Relaxed structures from a DFT study of the reaction Al(CH3)3* → Al(CH3)2* + CH3* on Al/Ni-terminated NiAl(110) precovered with 7.5 Cl per nm²

They can include metastable forms and reference structures, such as a clean host or a free molecule. Learned potentials proposed many of the starting structures, and made any amorphous part.

A slab (Al32Cl7Ni32), relaxed in rev-vdW-DF2 with the first 32 atoms held:
71
Lattice="9.9787 0 0 -3.3262 9.408 0 0 0 25" pbc="T T F"
Ni 0 0 6
Al 2.495 0 6
Ni 4.989 0 6
Al 7.484 0 6
Al -0.832 2.352 6
Ni 1.663 2.352 6
Al 4.158 2.352 6
Ni 6.652 2.352 6
Ni -1.663 4.704 6
Al 0.832 4.704 6
Ni 3.326 4.704 6
Al 5.821 4.704 6
Al -2.495 7.056 6
Ni 0 7.056 6
Al 2.495 7.056 6
Ni 4.989 7.056 6
Al 0.832 1.176 8.037
Ni 3.326 1.176 8.037
Al 5.821 1.176 8.037
Ni 8.316 1.176 8.037
Ni 0 3.528 8.037
Al 2.495 3.528 8.037
Ni 4.989 3.528 8.037
Al 7.484 3.528 8.037
Al -0.832 5.88 8.037
Ni 1.663 5.88 8.037
Al 4.158 5.88 8.037
Ni 6.653 5.88 8.037
Ni -1.663 8.232 8.037
Al 0.832 8.232 8.037
Ni 3.326 8.232 8.037
Al 5.821 8.232 8.037
Al -0.813 2.361 10.025
Al 4.174 2.36 10.009
Al 5.823 4.703 10.039
Al 2.481 7.045 10.024
Al 7.474 7.045 10.008
Al -0.829 9.407 10.01
Al 4.16 9.407 9.981
Ni 5.001 0 10.098
Ni 1.687 2.358 10.133
Ni 6.665 2.359 10.118
Ni -1.661 4.705 10.103
Al 0.834 4.702 10.066
Ni 3.329 4.699 10.104
Ni -0.017 7.048 10.133
Ni 4.983 7.046 10.116
Ni 6.646 9.404 10.097
Ni 3.312 1.215 11.886
Ni 8.328 1.169 11.885
Ni -1.643 8.189 11.888
Ni 3.325 8.234 11.885
Ni -0.043 3.506 11.994
Ni 4.946 3.538 11.952
Ni 1.717 5.897 11.989
Ni 6.707 5.867 11.952
Al 5.811 1.185 12.139
Al 5.84 8.218 12.135
Al 0.826 1.178 12.157
Al 2.519 3.537 12.196
Al 7.528 3.517 12.177
Al -0.846 5.866 12.192
Al 4.125 5.886 12.173
Al 0.843 8.225 12.163
Cl 7.48 0.004 13.808
Cl 4.126 0.404 13.95
Cl 6.096 3.088 13.994
Cl 0.523 6.349 14.048
Cl 5.558 6.333 13.991
Cl -2.456 9.019 13.953
Cl 1.162 3.081 14.057
